Relaxed structures from a DFT study of the etch step (*O)3Si(OH) + HF(g) + HF(g) → (*O)2SiF(OH) + *OH + HF(g) (HF breaking the Si-O back bond, with a second HF as the proton's relay) on amorphous SiO2 with 4.1 OH per nm²

They can include metastable forms and reference structures, such as a clean host or a free molecule. Learned potentials proposed many of the starting structures, and made any amorphous part.

A slab (F2H14O60Si29), relaxed in r2SCAN+rVV10 with the first 34 atoms held:
105
Lattice="12.0481 0 0 -0.1842 12.0409 0 0 0 25" pbc="T T F"
H 6.495 8.504 6
H 1.397 2.37 6.221
H 5.891 4.253 6.189
H 11.44 11.547 6.235
O 0.269 11.591 6.618
O 0.771 2.226 6.933
O 8.161 3.645 7.092
H 10.633 4.226 7.212
Si 6.606 3.958 7.436
Si 6.571 8.685 7.449
Si 0.771 0.764 7.654
O 7.192 10.182 7.744
H 2.94 4.14 7.884
Si 9.444 3.98 8.027
O 5.941 2.668 8.148
O 7.549 7.546 8.092
O 5.076 8.57 8.086
O 2.237 0.405 8.21
O 6.488 5.182 8.481
O 9.145 0.083 8.704
O 11.695 0.874 8.784
O 9.067 5.368 8.81
O 3.884 10.753 8.875
O 9.703 2.679 8.951
Si 7.654 6.183 8.968
Si 7.948 10.878 9.001
Si 3.326 0.06 9.347
Si 10.2 1.178 9.301
Si 4.285 9.267 9.312
O 8.806 9.659 9.647
O 2.968 8.441 9.835
O 6.863 11.426 10.101
O 5.329 9.28 10.562
O 2.308 11.819 10.685
Si 3.016 4.296 9.333
O 3 5.891 9.475
O 4.471 1.166 9.662
Si 5.366 2.516 9.669
O 4.39 3.752 9.986
O 1.815 3.583 10.159
O 7.312 6.414 10.534
Si 2.843 7.025 10.584
O 6.53 2.623 10.815
O 10.355 1.09 10.9
Si 9.204 9.464 11.21
O 1.406 6.789 11.305
O 10.701 9.961 11.48
O 11.737 3.275 11.552
O 4.13 7.037 11.586
Si 1.305 3.306 11.674
O 8.998 7.951 11.704
Si 7.118 11.489 11.705
O 9.058 3.181 11.762
Si 10.465 2.355 11.914
Si 4.96 8.408 11.915
O 7.975 0.862 12.041
Si 7.628 2.436 11.996
Si 7.649 7.084 11.958
Si 2.011 0.276 12.144
O 8.19 10.36 12.097
O 1.947 1.909 12.224
O 0.338 11.765 12.363
O 6.41 8.008 12.484
O 1.701 4.565 12.651
O 5.881 11.341 12.738
Si 1.185 6.113 12.772
Si 11.444 10.541 12.792
O 3.984 9.27 12.863
O 7.921 6.054 13.168
O 0.258 9.292 13.346
O 2.769 11.625 13.27
O 10.728 1.812 13.401
O 11.727 6.112 13.396
O 7.183 2.762 13.526
O 1.977 7.16 13.742
O 10.36 11.181 13.835
Si 3.377 10.287 13.968
Si 1.187 8.45 14.381
Si 5.968 11.293 14.388
Si 10.38 0.644 14.468
H 8.04 10.438 14.55
Si 8.224 6.511 14.712
O 9.696 7.221 14.716
Si 7.472 1.829 14.84
O 8.827 0.933 14.854
Si 11.182 6.623 14.862
O 2.297 9.498 14.891
O 7.144 10.275 14.869
O 4.58 10.714 14.944
O 6.29 0.747 14.971
H 7.039 8.404 15.131
O 7.101 7.458 15.339
O 0.15 7.768 15.433
O 8.322 5.165 15.635
O 11.375 0.669 15.721
H 7.61 3.787 15.913
O 10.992 5.394 15.905
H 9.236 5.047 15.967
O 7.48 2.819 16.134
H 11.489 1.475 16.246
H 11.622 4.728 16.197
F 11.388 2.99 17.13
H 8.417 2.663 17.22
H 10.492 2.891 17.494
F 9.12 2.662 17.927

A slab (F2H14O60Si29), relaxed in r2SCAN+rVV10 with the first 34 atoms held:
105
Lattice="12.0481 0 0 -0.1842 12.0409 0 0 0 25" pbc="T T F"
H 6.495 8.504 6
H 1.397 2.37 6.221
H 5.891 4.253 6.189
H 11.44 11.547 6.235
O 0.269 11.591 6.618
O 0.771 2.226 6.933
O 8.161 3.645 7.092
H 10.633 4.226 7.212
Si 6.606 3.958 7.436
Si 6.571 8.685 7.449
Si 0.771 0.764 7.654
O 7.192 10.182 7.744
H 2.94 4.14 7.884
Si 9.444 3.98 8.027
O 5.941 2.668 8.148
O 7.549 7.546 8.092
O 5.076 8.57 8.086
O 2.237 0.405 8.21
O 6.488 5.182 8.481
O 9.145 0.083 8.704
O 11.695 0.874 8.784
O 9.067 5.368 8.81
O 3.884 10.753 8.875
O 9.703 2.679 8.951
Si 7.654 6.183 8.968
Si 7.948 10.878 9.001
Si 3.326 0.06 9.347
Si 10.2 1.178 9.301
Si 4.285 9.267 9.312
O 8.806 9.659 9.647
O 2.968 8.441 9.835
O 6.863 11.426 10.101
O 5.329 9.28 10.562
O 2.308 11.819 10.685
Si 3.007 4.298 9.33
O 3.006 5.893 9.461
O 4.473 1.165 9.662
Si 5.358 2.519 9.663
O 4.379 3.75 9.986
O 1.803 3.59 10.155
O 7.333 6.409 10.543
Si 2.845 7.021 10.575
O 6.532 2.643 10.793
O 10.342 1.086 10.902
Si 9.197 9.474 11.217
O 1.404 6.789 11.282
O 10.687 9.99 11.49
O 11.738 3.255 11.559
O 4.131 7.031 11.578
Si 1.305 3.31 11.675
O 8.996 7.964 11.728
Si 7.106 11.493 11.703
O 9.058 3.183 11.765
Si 10.461 2.347 11.921
Si 4.956 8.402 11.911
O 7.949 0.875 12.034
Si 7.621 2.451 11.974
Si 7.653 7.082 11.973
Si 2.012 0.285 12.14
O 8.185 10.374 12.104
O 1.968 1.918 12.219
O 0.329 11.798 12.349
O 6.405 8 12.483
O 1.691 4.575 12.641
Si 1.168 6.12 12.75
O 5.862 11.338 12.727
Si 11.454 10.564 12.791
O 3.977 9.263 12.857
O 7.925 6.063 13.2
O 11.696 6.159 13.325
O 0.285 9.318 13.313
O 2.755 11.617 13.269
O 10.706 1.802 13.411
O 7.148 2.786 13.497
O 1.962 7.16 13.726
O 10.408 11.195 13.879
Si 3.359 10.273 13.962
Si 1.172 8.449 14.366
Si 5.931 11.306 14.377
Si 10.325 0.653 14.48
H 8.028 10.545 14.595
Si 8.199 6.534 14.744
O 8.741 0.879 14.774
Si 7.419 1.819 14.783
Si 11.223 6.56 14.85
O 9.71 7.119 14.83
O 6.208 0.777 14.934
O 2.288 9.486 14.892
O 7.133 10.332 14.883
O 4.562 10.7 14.94
H 7.114 8.523 15.103
O 7.137 7.578 15.323
O 0.118 7.789 15.4
O 8.114 5.204 15.701
O 11.394 5.225 15.733
O 11.18 0.77 15.835
H 7.582 3.766 15.873
O 7.513 2.787 16.096
H 10.867 1.38 16.511
H 8.591 5.304 16.543
H 11.048 5.203 16.634
H 8.571 2.549 16.933
F 9.42 2.483 17.51
H 9.659 3.899 17.867
F 9.723 4.864 17.92

A slab (F2H14O60Si29), relaxed in r2SCAN+rVV10 with the first 34 atoms held:
105
Lattice="12.0481 0 0 -0.1842 12.0409 0 0 0 25" pbc="T T F"
H 6.495 8.504 6
H 1.397 2.37 6.221
H 5.891 4.253 6.189
H 11.44 11.547 6.235
O 0.269 11.591 6.618
O 0.771 2.226 6.933
O 8.161 3.645 7.092
H 10.633 4.226 7.212
Si 6.606 3.958 7.436
Si 6.571 8.685 7.449
Si 0.771 0.764 7.654
O 7.192 10.182 7.744
H 2.94 4.14 7.884
Si 9.444 3.98 8.027
O 5.941 2.668 8.148
O 7.549 7.546 8.092
O 5.076 8.57 8.086
O 2.237 0.405 8.21
O 6.488 5.182 8.481
O 9.145 0.083 8.704
O 11.695 0.874 8.784
O 9.067 5.368 8.81
O 3.884 10.753 8.875
O 9.703 2.679 8.951
Si 7.654 6.183 8.968
Si 7.948 10.878 9.001
Si 3.326 0.06 9.347
Si 10.2 1.178 9.301
Si 4.285 9.267 9.312
O 8.806 9.659 9.647
O 2.968 8.441 9.835
O 6.863 11.426 10.101
O 5.329 9.28 10.562
O 2.308 11.819 10.685
Si 3.011 4.293 9.328
O 3.002 5.889 9.462
O 4.472 1.166 9.661
Si 5.361 2.518 9.666
O 4.386 3.753 9.986
O 1.81 3.568 10.14
O 7.345 6.419 10.545
Si 2.841 7.02 10.573
O 6.527 2.634 10.806
O 10.344 1.089 10.902
Si 9.196 9.489 11.216
O 1.399 6.789 11.276
O 10.682 10.017 11.473
O 11.75 3.254 11.553
O 4.13 7.027 11.574
O 9.058 3.192 11.729
Si 1.319 3.3 11.665
O 9.012 7.979 11.735
Si 7.099 11.496 11.706
Si 10.46 2.362 11.906
Si 4.958 8.397 11.91
O 7.952 0.872 12.048
Si 7.63 2.45 11.978
Si 7.671 7.095 11.973
Si 2.008 0.281 12.14
O 8.169 10.369 12.099
O 1.979 1.913 12.221
O 0.316 11.818 12.346
O 6.404 7.986 12.489
O 1.725 4.568 12.615
Si 1.163 6.099 12.735
O 5.842 11.352 12.72
Si 11.438 10.583 12.782
O 3.98 9.248 12.868
O 7.982 6.084 13.194
O 11.694 6.086 13.316
O 0.26 9.334 13.308
O 2.734 11.593 13.267
O 10.67 1.842 13.41
O 7.205 2.801 13.511
O 1.926 7.152 13.723
O 10.377 11.212 13.855
Si 3.338 10.252 13.967
Si 1.116 8.433 14.356
Si 5.907 11.342 14.369
Si 10.35 0.67 14.475
O 8.771 0.889 14.84
Si 7.45 1.843 14.812
Si 8.191 6.46 14.769
H 8.013 10.822 14.846
O 6.218 0.811 14.921
Si 11.357 6.334 14.918
O 2.258 9.457 14.884
O 7.141 10.41 14.883
O 4.545 10.713 14.931
H 7.401 8.697 14.964
O 9.763 6.41 15.098
O 0.023 7.756 15.346
O 7.471 7.782 15.287
O 7.438 5.31 15.689
O 11.3 0.744 15.76
O -0.031 5.165 15.791
H 7.468 3.811 15.914
O 7.504 2.823 16.107
H 6.715 5.695 16.195
H 11.316 1.549 16.299
H 11.525 4.499 16.288
F 10.958 3.058 17.18
H 8.219 2.629 17.31
H 10.104 2.888 17.63
F 8.808 2.571 18.118

A slab (F2H14O60Si29), relaxed in r2SCAN+rVV10 with the first 34 atoms held:
105
Lattice="12.0481 0 0 -0.1842 12.0409 0 0 0 25" pbc="T T F"
H 6.495 8.504 6
H 1.397 2.37 6.221
H 5.891 4.253 6.189
H 11.44 11.547 6.235
O 0.269 11.591 6.618
O 0.771 2.226 6.933
O 8.161 3.645 7.092
H 10.633 4.226 7.212
Si 6.606 3.958 7.436
Si 6.571 8.685 7.449
Si 0.771 0.764 7.654
O 7.192 10.182 7.744
H 2.94 4.14 7.884
Si 9.444 3.98 8.027
O 5.941 2.668 8.148
O 7.549 7.546 8.092
O 5.076 8.57 8.086
O 2.237 0.405 8.21
O 6.488 5.182 8.481
O 9.145 0.083 8.704
O 11.695 0.874 8.784
O 9.067 5.368 8.81
O 3.884 10.753 8.875
O 9.703 2.679 8.951
Si 7.654 6.183 8.968
Si 7.948 10.878 9.001
Si 3.326 0.06 9.347
Si 10.2 1.178 9.301
Si 4.285 9.267 9.312
O 8.806 9.659 9.647
O 2.968 8.441 9.835
O 6.863 11.426 10.101
O 5.329 9.28 10.562
O 2.308 11.819 10.685
Si 3.006 4.295 9.328
O 3.01 5.89 9.459
O 4.474 1.164 9.664
Si 5.36 2.521 9.667
O 4.375 3.748 9.986
O 1.798 3.579 10.142
O 7.342 6.431 10.539
Si 2.849 7.019 10.573
O 6.524 2.657 10.808
O 10.354 1.093 10.902
Si 9.195 9.492 11.217
O 1.409 6.777 11.277
O 10.681 10.022 11.475
O 11.752 3.248 11.589
O 4.133 7.032 11.577
Si 1.323 3.297 11.669
O 9.015 7.984 11.731
Si 7.106 11.506 11.704
O 9.062 3.195 11.758
Si 10.457 2.353 11.919
Si 4.967 8.397 11.914
O 7.966 0.885 11.995
Si 7.625 2.457 11.98
Si 7.677 7.094 11.971
Si 2.01 0.281 12.137
O 8.174 10.379 12.107
O 1.985 1.911 12.216
O 0.32 11.815 12.335
O 6.415 7.994 12.49
O 1.734 4.556 12.628
Si 1.174 6.088 12.734
O 5.859 11.388 12.739
Si 11.463 10.567 12.774
O 3.999 9.255 12.88
O 7.993 6.067 13.164
O 11.694 6.065 13.296
O 0.285 9.312 13.283
O 2.725 11.587 13.267
O 10.665 1.811 13.425
O 7.18 2.764 13.515
O 1.928 7.137 13.729
O 10.447 11.187 13.894
Si 3.329 10.249 13.969
Si 1.119 8.417 14.355
Si 5.893 11.347 14.385
Si 10.291 0.632 14.463
O 8.687 0.742 14.702
Si 7.479 1.837 14.834
F 4.109 2.375 14.823
H 4.581 3.897 14.842
Si 8.19 6.38 14.764
H 4.821 1.74 14.917
F 4.905 4.788 14.875
Si 11.356 6.323 14.897
H 7.404 8.612 14.894
O 2.252 9.449 14.887
O 7.096 10.408 14.926
O 4.515 10.753 14.939
H 7.974 10.801 14.87
O 6.166 0.844 14.95
O 9.771 6.337 15.092
O 0.009 7.747 15.335
O 7.511 7.73 15.272
H 6.513 5.125 15.444
O 7.473 5.189 15.612
H 11.861 4.266 15.658
O 11.101 0.84 15.843
O 0.015 5.191 15.81
O 7.708 2.697 16.148
H 7.709 3.685 16.051
H 10.65 1.241 16.588

A slab (FH13O60Si29), relaxed in r2SCAN+rVV10 with the first 34 atoms held:
103
Lattice="12.0481 0 0 -0.1842 12.0409 0 0 0 25" pbc="T T F"
H 6.495 8.504 6
H 1.397 2.37 6.221
H 5.891 4.253 6.189
H 11.44 11.547 6.235
O 0.269 11.591 6.618
O 0.771 2.226 6.933
O 8.161 3.645 7.092
H 10.633 4.226 7.212
Si 6.606 3.958 7.436
Si 6.571 8.685 7.449
Si 0.771 0.764 7.654
O 7.192 10.182 7.744
H 2.94 4.14 7.884
Si 9.444 3.98 8.027
O 5.941 2.668 8.148
O 7.549 7.546 8.092
O 5.076 8.57 8.086
O 2.237 0.405 8.21
O 6.488 5.182 8.481
O 9.145 0.083 8.704
O 11.695 0.874 8.784
O 9.067 5.368 8.81
O 3.884 10.753 8.875
O 9.703 2.679 8.951
Si 7.654 6.183 8.968
Si 7.948 10.878 9.001
Si 3.326 0.06 9.347
Si 10.2 1.178 9.301
Si 4.285 9.267 9.312
O 8.806 9.659 9.647
O 2.968 8.441 9.835
O 6.863 11.426 10.101
O 5.329 9.28 10.562
O 2.308 11.819 10.685
Si 2.961 4.267 9.353
O 2.971 5.867 9.488
Si 5.353 2.511 9.638
O 4.477 1.149 9.661
O 4.331 3.703 10.004
O 1.729 3.591 10.195
O 7.373 6.441 10.544
O 6.653 2.624 10.577
Si 2.866 7.019 10.583
O 10.254 1.043 10.905
Si 9.271 9.525 11.197
O 1.455 6.796 11.354
O 10.823 9.892 11.399
O 4.169 7.025 11.56
Si 1.267 3.258 11.724
Si 7.157 11.552 11.711
O 11.703 3.09 11.752
O 8.996 8.049 11.767
O 9.023 3.137 11.928
Si 4.992 8.394 11.907
Si 10.365 2.212 12.03
Si 7.482 2.562 11.964
Si 7.697 7.101 11.978
O 8.401 10.581 12.06
Si 2.068 0.279 12.155
O 7.738 0.98 12.202
O 2.015 1.904 12.247
O 0.388 11.765 12.351
O 6.428 7.983 12.503
O 1.652 4.532 12.687
Si 11.639 10.411 12.688
Si 1.226 6.098 12.8
O 5.99 11.129 12.76
O 4.004 9.233 12.869
O 6.548 3.264 13.058
O 0.595 9.208 13.084
O 8.039 6.061 13.164
O 2.843 11.629 13.271
O 11.756 6.199 13.392
O 10.497 1.5 13.468
O 2.069 7.06 13.827
O 10.647 10.858 13.904
H 6.875 3.133 13.966
Si 3.468 10.298 13.962
Si 1.339 8.446 14.313
Si 6.156 11.039 14.391
Si 10.691 0.321 14.544
H 8.118 9.987 14.635
Si 8.335 6.384 14.735
O 9.734 7.239 14.796
O 7.182 9.848 14.826
Si 11.257 6.743 14.856
O 2.386 9.515 14.902
O 4.685 10.688 14.94
O 6.79 0.383 15.054
O 8.018 2.584 15.19
H 6.974 8.083 15.232
O 0.179 7.96 15.342
O 12.023 0.715 15.383
O 9.379 0.268 15.493
H 8.308 3.478 15.491
O 7.137 7.153 15.462
O 8.636 5.006 15.57
Si 8.026 1.107 15.784
H 9.533 5.009 15.952
O 11.269 5.528 15.954
H 0.259 0.132 16.089
H 0.021 5.023 16.111
F 7.816 1.092 17.345

A slab (FH13O60Si29), relaxed in r2SCAN+rVV10 with the first 34 atoms held:
103
Lattice="12.0481 0 0 -0.1842 12.0409 0 0 0 25" pbc="T T F"
H 6.495 8.504 6
H 1.397 2.37 6.221
H 5.891 4.253 6.189
H 11.44 11.547 6.235
O 0.269 11.591 6.618
O 0.771 2.226 6.933
O 8.161 3.645 7.092
H 10.633 4.226 7.212
Si 6.606 3.958 7.436
Si 6.571 8.685 7.449
Si 0.771 0.764 7.654
O 7.192 10.182 7.744
H 2.94 4.14 7.884
Si 9.444 3.98 8.027
O 5.941 2.668 8.148
O 7.549 7.546 8.092
O 5.076 8.57 8.086
O 2.237 0.405 8.21
O 6.488 5.182 8.481
O 9.145 0.083 8.704
O 11.695 0.874 8.784
O 9.067 5.368 8.81
O 3.884 10.753 8.875
O 9.703 2.679 8.951
Si 7.654 6.183 8.968
Si 7.948 10.878 9.001
Si 3.326 0.06 9.347
Si 10.2 1.178 9.301
Si 4.285 9.267 9.312
O 8.806 9.659 9.647
O 2.968 8.441 9.835
O 6.863 11.426 10.101
O 5.329 9.28 10.562
O 2.308 11.819 10.685
Si 2.953 4.271 9.351
O 2.976 5.867 9.496
Si 5.345 2.516 9.643
O 4.48 1.15 9.66
O 4.325 3.707 10.001
O 1.726 3.572 10.183
O 7.355 6.429 10.544
Si 2.865 7.023 10.592
O 6.593 2.656 10.667
O 10.27 1.044 10.904
Si 9.258 9.501 11.2
O 1.45 6.786 11.347
O 10.803 9.883 11.405
O 4.165 7.04 11.574
Si 1.278 3.249 11.72
O 9.013 8.009 11.736
Si 7.143 11.516 11.711
O 11.714 3.082 11.772
O 9.039 3.145 11.897
Si 4.984 8.415 11.918
Si 10.378 2.204 12.034
Si 7.538 2.511 11.964
Si 7.681 7.115 11.968
Si 2.041 0.264 12.148
O 8.338 10.504 12.07
O 7.819 0.939 12.154
O 2.012 1.891 12.253
O 0.354 11.761 12.299
O 6.438 8.036 12.479
O 1.684 4.52 12.666
Si 11.639 10.395 12.683
O 5.916 11.245 12.736
Si 1.216 6.076 12.791
O 4.012 9.252 12.891
O 0.598 9.2 13.087
O 7.964 6.106 13.191
O 6.763 3.061 13.274
O 11.733 6.143 13.342
O 2.779 11.603 13.277
O 10.437 1.51 13.487
O 2.047 7.039 13.819
O 10.674 10.854 13.905
Si 3.429 10.29 13.986
Si 1.304 8.412 14.327
Si 6.002 11.41 14.376
Si 10.748 0.307 14.535
O 6.261 0.929 14.792
Si 6.649 2.48 14.775
Si 8.19 6.54 14.758
Si 11.275 6.595 14.851
O 9.736 7.026 14.879
O 2.375 9.465 14.917
O 4.622 10.797 14.938
O 7.226 10.559 14.991
H 7.28 8.614 15.107
H 8.052 11.038 15.215
O 0.097 0.622 15.297
O 7.19 7.668 15.296
O 0.129 7.886 15.318
H 0.377 1.533 15.397
F 8.138 2.548 15.404
O 9.478 0.169 15.553
O 5.658 3.324 15.704
H 8.494 4.51 15.662
O 7.881 5.25 15.702
H 9.046 0.998 15.793
O 11.546 5.298 15.797
H 5.966 4.22 15.895
H 11.542 5.427 16.747

A slab (FH13O60Si29), relaxed in r2SCAN+rVV10 with the first 34 atoms held:
103
Lattice="12.0481 0 0 -0.1842 12.0409 0 0 0 25" pbc="T T F"
H 6.495 8.504 6
H 1.397 2.37 6.221
H 5.891 4.253 6.189
H 11.44 11.547 6.235
O 0.269 11.591 6.618
O 0.771 2.226 6.933
O 8.161 3.645 7.092
H 10.633 4.226 7.212
Si 6.606 3.958 7.436
Si 6.571 8.685 7.449
Si 0.771 0.764 7.654
O 7.192 10.182 7.744
H 2.94 4.14 7.884
Si 9.444 3.98 8.027
O 5.941 2.668 8.148
O 7.549 7.546 8.092
O 5.076 8.57 8.086
O 2.237 0.405 8.21
O 6.488 5.182 8.481
O 9.145 0.083 8.704
O 11.695 0.874 8.784
O 9.067 5.368 8.81
O 3.884 10.753 8.875
O 9.703 2.679 8.951
Si 7.654 6.183 8.968
Si 7.948 10.878 9.001
Si 3.326 0.06 9.347
Si 10.2 1.178 9.301
Si 4.285 9.267 9.312
O 8.806 9.659 9.647
O 2.968 8.441 9.835
O 6.863 11.426 10.101
O 5.329 9.28 10.562
O 2.308 11.819 10.685
Si 3.017 4.29 9.325
O 2.991 5.887 9.444
O 4.47 1.171 9.665
Si 5.368 2.522 9.677
O 4.394 3.762 9.983
O 1.826 3.558 10.148
O 7.331 6.412 10.545
Si 2.84 7.013 10.56
O 6.513 2.647 10.845
O 10.331 1.056 10.9
Si 9.192 9.484 11.218
O 1.396 6.777 11.26
O 11.743 3.234 11.519
O 10.686 9.982 11.502
O 4.133 7.008 11.554
O 9.066 3.166 11.711
Si 1.309 3.284 11.661
O 8.987 7.975 11.727
Si 7.096 11.495 11.709
Si 10.46 2.339 11.886
Si 4.936 8.393 11.896
Si 7.623 2.466 12.022
Si 7.638 7.105 11.968
Si 2.007 0.259 12.147
O 7.895 0.881 12.102
O 8.189 10.39 12.098
O 1.951 1.893 12.232
O 0.331 11.757 12.369
O 6.384 8.016 12.474
O 1.678 4.554 12.625
Si 1.148 6.099 12.72
O 5.821 11.275 12.682
O 3.909 9.222 12.822
Si 11.433 10.542 12.818
O 7.9 6.129 13.227
O 11.673 6.138 13.289
O 2.74 11.583 13.282
O 10.709 1.804 13.382
O 0.214 9.279 13.379
O 7.308 2.911 13.556
O 1.94 7.13 13.705
O 10.389 11.202 13.896
Si 3.322 10.216 13.953
Si 5.828 11.379 14.319
Si 1.137 8.39 14.382
Si 10.365 0.668 14.472
O 5.878 0.914 14.645
Si 8.135 6.667 14.756
O 8.789 0.962 14.866
Si 8.063 2.441 14.922
Si 11.246 6.441 14.859
O 9.718 6.926 14.904
O 2.254 9.437 14.896
O 4.55 10.607 14.916
H 7.368 8.859 15.024
O 7.134 10.667 14.97
H 7.886 11.27 15.056
O 7.264 7.916 15.237
O 9.282 3.449 15.338
O 0.126 7.671 15.425
H 5.529 1.183 15.498
H 10.958 4.368 15.565
H 8.862 4.244 15.734
O 11.324 0.78 15.765
O 11.513 5.136 15.771
O 7.681 5.452 15.761
F 7.073 2.53 16.158
H 11.296 1.593 16.274
H 7.109 5.707 16.488
